Relaxed point defects in La2OsO5 (I4/m)

Each is one defect in a periodic cell, named by the atoms that it adds and removes. Nearby atoms may have rearranged, and its site needn't be the most stable one. Unless it was free, the lattice is the bulk crystal's, which may come from another functional.

One O vacancy (La16O39Os8), relaxed in PBEsol:
63
Lattice="-8.8984 0 5.9613 0 8.8984 5.9613 -17.7969 17.7969 11.9226" pbc="T T T"
O -0.76 1.833 1.538
Os -4.409 4.443 4.084
O -6.103 3.618 4.446
O -5.281 6.144 4.467
O -2.752 5.317 4.566
La -7.119 5.468 5.805
La -3.532 7.285 5.998
Os -8.914 8.834 7.091
O -5.313 6.167 7.382
O -8.138 7.065 7.5
O -10.616 8.035 7.521
O -4.449 8.898 7.483
O -7.229 9.672 7.499
O -9.736 10.544 7.455
La -11.734 9.816 8.905
La -7.981 11.691 8.928
La -6.097 7.967 8.959
La -9.918 6.228 9.098
Os -13.387 13.354 10.045
O -9.766 10.595 10.337
O -10.594 8.067 10.436
O -13.348 8.898 10.432
O -7.215 9.78 10.391
O -12.516 11.652 10.428
O -11.694 14.179 10.407
O -15.044 12.48 10.527
O -14.23 15.031 10.473
O -8.898 13.348 10.55
Os -8.892 8.938 10.82
La -10.678 12.328 11.766
La -16.14 14.265 11.937
La -12.416 16.149 11.906
La -14.265 10.512 11.96
Os -17.782 17.862 13.052
O -12.484 11.63 13.343
O -14.993 12.51 13.41
O -17.797 13.348 13.413
O -11.514 14.108 13.365
O -14.121 15.017 13.365
O -16.959 16.152 13.416
O -13.348 17.797 13.382
O -19.467 17.023 13.461
O -16.079 18.661 13.483
Os -13.283 13.332 13.774
La -18.714 15.004 14.889
La -14.961 16.879 14.866
La -20.599 18.728 14.92
La -16.778 20.467 15.06
O -16.929 16.1 16.299
O -17.797 22.246 16.276
O -19.48 16.915 16.353
O -22.246 17.797 16.394
O -16.102 18.629 16.398
O -18.628 19.451 16.419
O -21.364 20.563 16.435
Os -17.804 17.757 16.781
La -23.177 19.444 17.867
La -19.454 21.329 17.898
O -21.472 20.576 19.327
O -24.079 21.486 19.326
O -20.601 23.084 19.371
Os -22.311 22.261 19.735
O -25.864 25.041 22.38
